Relaxed crystal structures

YZn12 (I4/mmm), relaxed in r2SCAN:
{"group": "I4/mmm", "cell": {"a": 8.761, "c": 5.129}, "sites": [["Y", "2a", 0, 0, 0], ["Zn", "8f", 0.25, 0.25, 0.25], ["Zn", "8i", 0.3547, 0, 0], ["Zn", "8j", 0.2816, 0.5, 0]]}

Zn (P63/mmc), relaxed in r2SCAN:
{"group": "P6_3/mmc", "cell": {"a": 2.591, "c": 5.034}, "sites": [["Zn", "2c", "1/3", "2/3", 0.25]]}

CaZn12 (I4/mmm), no spin, relaxed in r2SCAN:
{"group": "I4/mmm", "cell": {"a": 8.843, "c": 5.109}, "sites": [["Ca", "2a", 0, 0, 0], ["Zn", "8f", 0.25, 0.25, 0.25], ["Zn", "8i", 0.3548, 0, 0], ["Zn", "8j", 0.2786, 0.5, 0]]}

LuAlSi (Cmcm), relaxed in r2SCAN:
{"group": "Cmcm", "cell": {"a": 3.943, "b": 10.014, "c": 5.59}, "sites": [["Lu", "4c", 0, 0.3048, 0.25], ["Al", "4a", 0, 0, 0], ["Si", "4c", 0, 0.6014, 0.25]]}

PaVB4 (Cmmm), relaxed in r2SCAN:
{"group": "Cmmm", "cell": {"a": 7.3, "b": 9.379, "c": 3.6}, "sites": [["Pa", "4i", 0, 0.1978, 0], ["V", "4g", 0.3316, 0, 0], ["B", "4h", 0.1254, 0, 0.5], ["B", "4j", 0, 0.4089, 0.5], ["B", "8q", 0.2226, 0.3426, 0.5]]}

PaVB4 (Pbam), relaxed in r2SCAN:
{"group": "Pbam", "cell": {"a": 5.946, "b": 11.5, "c": 3.605}, "sites": [["Pa", "4g", 0.1243, 0.1512, 0], ["V", "4g", 0.1269, 0.4162, 0], ["B", "4h", 0.2838, 0.3146, 0.5], ["B", "4h", 0.3638, 0.4676, 0.5], ["B", "4h", 0.3867, 0.046, 0.5], ["B", "4h", 0.4727, 0.1915, 0.5]]}
